Relaxed structures from a DFT study of interstitial Al at the 90° Shockley partial in Si (Fd-3m)

They can include metastable forms and reference structures, such as a clean host or a free molecule. Learned potentials proposed many of the starting structures, and made any amorphous part.

The defect in the dipole's cell (AlSi576, charge -1), relaxed in r2SCAN:
577
Lattice="18.8602 -18.9094 0.0129 21.0645 18.9094 -0.0214 0 0 15.3992" pbc="T T T"
Si 19.641 -16.148 0.014
Si 21.828 -15.346 0.018
Si 15.066 -13.001 0.008
Si 21.736 -12.989 0.015
Si 17.287 -12.204 0.016
Si 23.92 -12.159 0.015
Si 10.539 -9.872 0.018
Si 17.26 -9.839 0.013
Si 23.898 -9.818 0.014
Si 19.486 -9.053 0.015
Si 19.519 -6.694 0.017
Si 26.127 -6.701 0.01
Si 8.26 -5.885 0.009
Si 15.069 -5.9 0.008
Si 21.745 -5.902 0.017
Si 28.338 -5.946 0.031
Si 15.168 -3.534 0.009
Si 21.85 -3.546 0.02
Si 3.685 -2.755 0.016
Si 17.442 -2.761 0.012
Si 24.08 -2.75 0.019
Si 17.733 -0.412 0.02
Si 24.316 -0.398 0.025
Si 1.097 0.4 0.025
Si 19.97 0.396 0.008
Si 26.556 0.392 -0.001
Si 20.248 2.746 0.015
Si 26.94 2.734 0.037
Si 34.016 2.714 -0.011
Si 7.337 2.791 0.002
Si 13.738 2.891 0.021
Si 22.494 3.545 0.018
Si 36.227 3.542 -0.001
Si 15.947 3.597 0.012
Si 29.331 5.844 0.049
Si 16.014 5.932 0.012
Si 22.612 5.904 0.011
Si 31.589 6.639 0
Si 18.224 6.704 0.006
Si 24.855 6.684 0.015
Si 18.251 9.049 0.003
Si 24.89 9.049 0.005
Si 11.642 9.062 -0.008
Si 13.853 9.81 0.024
Si 20.458 9.844 -0.001
Si 27.126 9.832 0.013
Si 20.428 12.198 -0.007
Si 27.103 12.206 -0.001
Si 16.033 12.92 -0.014
Si 22.635 12.995 -0.009
Si 22.543 15.354 -0.013
Si 28.384 -3.608 0.051
Si 3.357 -0.395 0.078
Si 7.629 0.429 0.07
Si 29.233 3.461 0.107
Si 13.838 12.14 0.052
Si 30.6 -2.921 0.153
Si 13.343 0.609 0.268
Si 30.99 -0.659 0.563
Si 11.131 0.615 1.259
Si 33.269 -0.588 1.559
Si 11.72 -3.428 1.808
Si 10.573 2.866 1.763
Si 16.329 -16.146 1.933
Si 18.527 -15.345 1.942
Si 18.42 -12.988 1.937
Si 25.022 -12.957 1.926
Si 13.887 -12.264 1.932
Si 20.627 -12.197 1.938
Si 13.887 -9.87 1.927
Si 20.596 -9.842 1.937
Si 27.186 -9.818 1.912
Si 16.128 -9.068 1.94
Si 29.405 -9.098 1.931
Si 9.426 -9.04 1.944
Si 22.804 -9.042 1.94
Si 29.405 -6.78 1.94
Si 16.164 -6.692 1.945
Si 22.833 -6.692 1.941
Si 9.434 -6.637 1.931
Si 18.411 -5.912 1.944
Si 25.047 -5.91 1.935
Si 11.687 -5.827 1.87
Si 25.133 -3.558 1.943
Si 4.838 -3.532 1.945
Si 33.733 -2.872 1.888
Si 20.764 -2.755 1.945
Si 14.056 -2.705 1.913
Si 27.545 -0.422 1.937
Si 23.234 0.406 1.939
Si 37.726 0.404 1.897
Si 16.959 2.746 1.941
Si 4.075 2.763 1.933
Si 32.71 3.372 1.91
Si 19.182 3.542 1.942
Si 6.226 3.61 1.907
Si 12.706 3.727 1.925
Si 32.708 5.791 1.912
Si 19.294 5.897 1.934
Si 25.969 5.891 1.944
Si 12.732 6.034 1.933
Si 14.949 6.727 1.937
Si 21.517 6.696 1.934
Si 8.34 6.769 1.866
Si 28.255 9.048 1.949
Si 14.958 9.053 1.944
Si 21.556 9.055 1.928
Si 17.157 9.836 1.929
Si 23.779 9.849 1.927
Si 17.127 12.177 1.923
Si 23.758 12.213 1.92
Si 19.315 12.984 1.915
Si 25.981 13.012 1.924
Si 19.22 15.335 1.903
Si 21.404 16.143 1.908
Si 21.093 18.502 1.916
Si 31.605 -6.035 2.017
Si 18.515 -3.549 1.95
Si 27.346 -2.784 1.969
Si 7.061 -2.705 1.956
Si 14.524 -0.377 2.014
Si 20.991 -0.399 1.955
Si 4.485 0.417 1.998
Si 16.741 0.394 1.968
Si 30.341 2.635 2.025
Si 23.571 2.753 1.955
Si 25.849 3.521 1.963
Si 28.233 6.659 1.971
Si 31.583 -3.716 2.084
Si 6.796 -0.338 2.107
Si 29.762 0.316 2.298
Si 11.234 -0.344 3.467
Si 34.231 0.331 3.6
Si 36.556 -0.418 3.745
Si 9.466 3.685 3.698
Si 26.088 -9.069 3.845
Si 12.772 -9.039 3.846
Si 12.79 -6.639 3.826
Si 34.811 -3.599 3.843
Si 10.661 -2.65 3.756
Si 1.109 0.407 3.837
Si 26.488 0.371 3.839
Si 33.972 2.698 3.806
Si 13.677 2.779 3.832
Si 36.201 3.523 3.825
Si 9.447 6.009 3.768
Si 18.24 9.029 3.849
Si 20.446 9.836 3.85
Si 20.418 12.192 3.84
Si 27.145 12.264 3.849
Si 16.02 12.962 3.843
Si 22.623 12.988 3.841
Si 22.525 15.344 3.832
Si 18.108 16.147 3.817
Si 19.648 -16.145 3.866
Si 21.833 -15.341 3.87
Si 15.056 -13.018 3.853
Si 21.732 -12.991 3.864
Si 17.281 -12.219 3.86
Si 23.924 -12.193 3.861
Si 10.543 -9.878 3.861
Si 17.258 -9.853 3.86
Si 23.889 -9.85 3.861
Si 19.484 -9.064 3.862
Si 19.519 -6.704 3.864
Si 26.092 -6.742 3.859
Si 28.307 -6.04 3.859
Si 15.051 -5.876 3.868
Si 21.743 -5.907 3.866
Si 8.324 -5.802 3.865
Si 28.323 -3.733 3.871
Si 21.845 -3.552 3.867
Si 15.124 -3.499 3.876
Si 8.314 -3.388 3.854
Si 3.659 -2.761 3.858
Si 24.07 -2.759 3.867
Si 17.416 -2.75 3.877
Si 3.339 -0.402 3.865
Si 17.695 -0.399 3.941
Si 24.27 -0.403 3.864
Si 13.43 0.422 3.908
Si 19.951 0.396 3.905
Si 20.244 2.747 3.873
Si 26.964 2.703 3.892
Si 7.294 2.894 3.858
Si 15.895 3.541 3.861
Si 22.487 3.55 3.873
Si 29.346 5.817 3.909
Si 15.993 5.89 3.858
Si 22.616 5.911 3.861
Si 31.602 6.624 3.851
Si 18.205 6.68 3.857
Si 24.861 6.701 3.861
Si 11.641 6.77 3.856
Si 11.64 9.089 3.862
Si 24.904 9.073 3.853
Si 13.862 9.799 3.875
Si 27.144 9.877 3.861
Si 13.852 12.119 3.901
Si 30.461 -2.881 4.006
Si 29.314 3.41 3.978
Si 7.709 0.605 4.121
Si 29.893 -0.629 4.505
Si 9.909 0.608 5.126
Si 27.692 -0.612 5.566
Si 10.441 2.852 5.631
Si 11.71 -3.439 5.742
Si 33.433 -0.429 5.652
Si 37.687 0.391 5.677
Si 8.354 6.75 5.719
Si 19.221 15.344 5.744
Si 21.1 18.511 5.726
Si 16.291 -16.159 5.777
Si 18.501 -15.36 5.787
Si 18.408 -13 5.789
Si 25.021 -12.942 5.799
Si 13.935 -12.215 5.782
Si 20.617 -12.209 5.79
Si 20.585 -9.853 5.79
Si 13.911 -9.838 5.771
Si 27.194 -9.827 5.766
Si 9.429 -9.053 5.79
Si 16.147 -9.053 5.784
Si 22.793 -9.059 5.786
Si 29.4 -9.066 5.797
Si 9.434 -6.651 5.786
Si 16.179 -6.686 5.783
Si 22.817 -6.713 5.791
Si 29.4 -6.745 5.804
Si 31.61 -6.015 5.826
Si 18.424 -5.91 5.789
Si 25.028 -5.942 5.786
Si 11.681 -5.837 5.766
Si 18.53 -3.552 5.791
Si 25.09 -3.606 5.795
Si 4.821 -3.543 5.775
Si 27.301 -2.897 5.782
Si 20.779 -2.754 5.795
Si 33.708 -2.794 5.755
Si 7.032 -2.707 5.769
Si 14.017 -2.7 5.826
Si 21.043 -0.403 5.81
Si 4.329 0.412 5.812
Si 23.273 0.406 5.802
Si 16.938 2.742 5.794
Si 4.081 2.775 5.781
Si 23.581 2.755 5.794
Si 19.167 3.535 5.791
Si 25.856 3.531 5.794
Si 32.852 3.497 5.777
Si 6.236 3.633 5.802
Si 12.653 3.583 5.76
Si 12.699 5.928 5.768
Si 19.288 5.892 5.783
Si 25.965 5.899 5.787
Si 32.778 5.873 5.773
Si 14.918 6.675 5.782
Si 21.513 6.691 5.783
Si 28.225 6.665 5.805
Si 14.947 9.008 5.787
Si 21.553 9.05 5.774
Si 28.254 9.052 5.784
Si 17.146 9.813 5.768
Si 23.775 9.843 5.775
Si 17.126 12.158 5.753
Si 23.751 12.206 5.765
Si 19.31 12.987 5.759
Si 25.97 13.007 5.767
Si 21.408 16.149 5.753
Si 31.587 -3.692 5.867
Si 6.534 -0.372 5.878
Si 16.578 0.4 5.868
Si 30.623 2.677 5.873
Si 14.257 -0.339 5.959
Si 31.252 0.368 6.102
Si 9.813 -0.374 7.311
Si 10.409 -2.682 7.598
Si 36.733 -0.414 7.642
Si 26.736 0.34 7.571
Si 34.519 0.362 7.561
Si 9.461 3.677 7.591
Si 9.438 6 7.646
Si 19.642 -16.147 7.711
Si 21.829 -15.345 7.716
Si 15.066 -13.004 7.715
Si 21.736 -12.988 7.715
Si 17.287 -12.206 7.717
Si 23.921 -12.158 7.716
Si 10.548 -9.873 7.718
Si 17.26 -9.84 7.715
Si 23.899 -9.816 7.714
Si 12.784 -9.058 7.7
Si 19.486 -9.054 7.716
Si 26.107 -9.035 7.692
Si 12.815 -6.672 7.677
Si 19.521 -6.693 7.719
Si 26.131 -6.695 7.71
Si 8.261 -5.883 7.709
Si 15.071 -5.9 7.711
Si 21.748 -5.901 7.719
Si 28.345 -5.932 7.728
Si 28.396 -3.589 7.736
Si 34.825 -3.637 7.651
Si 8.187 -3.51 7.697
Si 15.17 -3.534 7.712
Si 21.855 -3.542 7.724
Si 3.684 -2.752 7.712
Si 17.445 -2.76 7.718
Si 24.089 -2.75 7.719
Si 17.743 -0.412 7.732
Si 24.43 -0.405 7.661
Si 1.1 0.401 7.704
Si 19.986 0.392 7.727
Si 20.244 2.744 7.714
Si 27.007 2.701 7.677
Si 34.006 2.696 7.71
Si 7.337 2.792 7.703
Si 13.734 2.891 7.723
Si 29.326 3.43 7.725
Si 22.487 3.543 7.714
Si 36.219 3.539 7.7
Si 15.943 3.598 7.716
Si 29.355 5.831 7.715
Si 16.012 5.931 7.713
Si 22.611 5.903 7.71
Si 31.609 6.632 7.704
Si 11.641 6.742 7.689
Si 18.221 6.705 7.705
Si 24.854 6.685 7.711
Si 18.25 9.05 7.696
Si 11.64 9.066 7.697
Si 24.889 9.052 7.702
Si 13.86 9.79 7.707
Si 20.456 9.847 7.696
Si 27.122 9.844 7.704
Si 13.85 12.111 7.717
Si 20.427 12.201 7.684
Si 27.1 12.215 7.693
Si 16.03 12.934 7.671
Si 22.633 12.998 7.689
Si 22.543 15.356 7.679
Si 18.119 16.13 7.669
Si 30.617 -2.87 7.825
Si 3.36 -0.393 7.767
Si 7.63 0.429 7.77
Si 13.339 0.609 7.971
Si 31.159 -0.613 8.263
Si 11.128 0.615 8.961
Si 33.358 -0.611 9.338
Si 11.72 -3.427 9.508
Si 10.571 2.867 9.464
Si 16.327 -16.146 9.637
Si 18.525 -15.344 9.637
Si 18.421 -12.987 9.64
Si 25.021 -12.956 9.627
Si 13.895 -12.26 9.641
Si 20.628 -12.195 9.639
Si 13.893 -9.867 9.633
Si 20.599 -9.839 9.638
Si 27.184 -9.816 9.614
Si 16.132 -9.064 9.643
Si 29.399 -9.087 9.636
Si 9.431 -9.043 9.643
Si 22.807 -9.037 9.641
Si 29.398 -6.764 9.647
Si 16.17 -6.688 9.647
Si 22.84 -6.688 9.642
Si 9.436 -6.639 9.629
Si 18.419 -5.907 9.646
Si 25.055 -5.903 9.637
Si 11.687 -5.825 9.57
Si 25.151 -3.552 9.645
Si 4.835 -3.532 9.643
Si 33.778 -2.905 9.596
Si 14.056 -2.704 9.614
Si 21.073 -0.4 9.648
Si 27.584 -0.43 9.604
Si 23.36 0.39 9.621
Si 37.759 0.407 9.57
Si 16.959 2.75 9.644
Si 23.597 2.746 9.623
Si 4.074 2.764 9.632
Si 32.718 3.365 9.636
Si 19.183 3.544 9.641
Si 25.873 3.501 9.611
Si 6.224 3.611 9.607
Si 12.704 3.728 9.627
Si 32.723 5.785 9.628
Si 19.293 5.899 9.632
Si 25.98 5.879 9.623
Si 12.731 6.035 9.634
Si 14.948 6.729 9.637
Si 21.517 6.697 9.633
Si 28.238 6.665 9.64
Si 8.338 6.771 9.567
Si 14.957 9.054 9.641
Si 21.555 9.057 9.625
Si 28.257 9.051 9.622
Si 17.158 9.833 9.62
Si 23.779 9.849 9.625
Si 17.131 12.171 9.604
Si 23.756 12.214 9.618
Si 19.32 12.978 9.609
Si 25.98 13.012 9.623
Si 19.23 15.325 9.59
Si 21.409 16.143 9.601
Si 21.115 18.504 9.598
Si 31.621 -6.09 9.673
Si 31.642 -3.79 9.692
Si 18.528 -3.543 9.653
Si 20.782 -2.75 9.651
Si 27.367 -2.78 9.662
Si 7.059 -2.705 9.654
Si 14.523 -0.376 9.715
Si 4.481 0.417 9.695
Si 16.74 0.396 9.671
Si 30.355 2.657 9.705
Si 6.793 -0.338 9.805
Si 29.765 0.343 9.831
Si 11.23 -0.344 11.166
Si 34.415 0.312 11.306
Si 36.679 -0.441 11.447
Si 9.463 3.685 11.399
Si 26.094 -9.053 11.547
Si 12.773 -9.034 11.547
Si 12.793 -6.635 11.526
Si 34.856 -3.648 11.533
Si 10.658 -2.651 11.456
Si 1.108 0.407 11.536
Si 33.965 2.662 11.538
Si 13.678 2.779 11.532
Si 36.197 3.524 11.525
Si 9.447 6.009 11.468
Si 24.87 6.688 11.549
Si 18.239 9.032 11.546
Si 24.908 9.063 11.545
Si 20.447 9.835 11.55
Si 20.418 12.19 11.54
Si 27.145 12.254 11.544
Si 16.04 12.926 11.537
Si 22.623 12.986 11.541
Si 22.524 15.342 11.532
Si 18.145 16.119 11.519
Si 19.647 -16.143 11.564
Si 21.832 -15.338 11.569
Si 15.063 -13.014 11.561
Si 21.734 -12.986 11.564
Si 17.284 -12.212 11.563
Si 23.926 -12.186 11.561
Si 10.547 -9.881 11.563
Si 17.266 -9.847 11.562
Si 23.896 -9.84 11.562
Si 19.491 -9.055 11.563
Si 19.531 -6.695 11.565
Si 26.107 -6.721 11.563
Si 28.315 -5.984 11.572
Si 15.054 -5.872 11.567
Si 21.757 -5.895 11.567
Si 8.323 -5.806 11.563
Si 28.366 -3.66 11.584
Si 15.128 -3.496 11.575
Si 21.873 -3.54 11.571
Si 8.31 -3.391 11.553
Si 30.586 -3.023 11.623
Si 3.659 -2.764 11.559
Si 17.421 -2.746 11.575
Si 24.106 -2.741 11.574
Si 3.338 -0.403 11.565
Si 17.716 -0.397 11.629
Si 24.387 -0.392 11.588
Si 13.425 0.422 11.606
Si 19.984 0.395 11.584
Si 26.642 0.397 11.582
Si 20.262 2.747 11.563
Si 26.954 2.745 11.559
Si 7.291 2.894 11.558
Si 15.895 3.547 11.563
Si 22.511 3.542 11.555
Si 29.235 3.492 11.585
Si 15.991 5.898 11.561
Si 22.624 5.905 11.552
Si 29.335 5.857 11.577
Si 31.606 6.625 11.561
Si 18.206 6.683 11.555
Si 11.639 6.772 11.555
Si 11.638 9.092 11.561
Si 13.862 9.802 11.575
Si 27.148 9.863 11.552
Si 13.855 12.122 11.595
Si 30.524 -0.742 11.744
Si 7.703 0.604 11.822
Si 31.988 0.811 12.466
Si 9.905 0.607 12.826
Si 10.441 2.851 13.33
Si 11.709 -3.439 13.441
Si 33.762 -2.875 13.448
Si 33.61 -0.542 13.363
Si 37.72 0.394 13.402
Si 8.354 6.751 13.418
Si 21.119 18.512 13.441
Si 16.298 -16.155 13.473
Si 18.505 -15.357 13.487
Si 18.413 -12.996 13.489
Si 25.021 -12.941 13.499
Si 13.932 -12.201 13.48
Si 20.622 -12.201 13.49
Si 13.918 -9.83 13.468
Si 20.595 -9.842 13.49
Si 27.195 -9.825 13.465
Si 9.426 -9.053 13.487
Si 29.4 -9.061 13.494
Si 16.151 -9.044 13.483
Si 22.804 -9.042 13.486
Si 9.433 -6.652 13.484
Si 16.184 -6.679 13.481
Si 22.839 -6.69 13.492
Si 29.401 -6.738 13.504
Si 31.617 -6.024 13.536
Si 18.428 -5.904 13.486
Si 25.053 -5.9 13.489
Si 11.68 -5.836 13.464
Si 4.82 -3.55 13.476
Si 18.536 -3.547 13.486
Si 25.156 -3.55 13.5
Si 27.378 -2.78 13.512
Si 7.029 -2.709 13.469
Si 14.016 -2.699 13.522
Si 20.785 -2.749 13.49
Si 21.056 -0.399 13.497
Si 27.697 -0.438 13.539
Si 4.322 0.41 13.517
Si 23.289 0.409 13.49
Si 16.947 2.743 13.49
Al 30.465 2.686 13.541
Si 4.078 2.775 13.481
Si 23.587 2.759 13.492
Si 19.18 3.535 13.484
Si 25.857 3.536 13.495
Si 32.828 3.486 13.482
Si 6.233 3.633 13.502
Si 12.653 3.582 13.458
Si 12.7 5.927 13.465
Si 19.292 5.894 13.48
Si 25.965 5.901 13.486
Si 32.785 5.872 13.49
Si 14.915 6.686 13.486
Si 21.519 6.687 13.478
Si 28.226 6.662 13.507
Si 14.941 9.023 13.497
Si 21.556 9.047 13.473
Si 28.253 9.046 13.486
Si 17.148 9.807 13.473
Si 23.78 9.836 13.472
Si 17.13 12.148 13.463
Si 23.752 12.2 13.464
Si 19.315 12.977 13.466
Si 25.973 12.996 13.467
Si 19.231 15.331 13.459
Si 21.413 16.147 13.46
Si 31.616 -3.706 13.587
Si 6.528 -0.374 13.581
Si 16.582 0.402 13.553
Si 14.26 -0.338 13.652
Si 29.962 0.222 13.914
Si 9.813 -0.375 15.011
Si 10.409 -2.683 15.297
Si 34.531 0.386 15.273
Si 9.461 3.676 15.29
Si 9.439 5.999 15.344
Si 12.778 -9.059 15.395
Si 26.104 -9.039 15.39
Si 12.813 -6.673 15.376
Si 34.83 -3.658 15.38
Si 8.187 -3.511 15.397
Si 36.734 -0.415 15.355
Si 11.643 6.74 15.385
Si 18.117 16.129 15.377
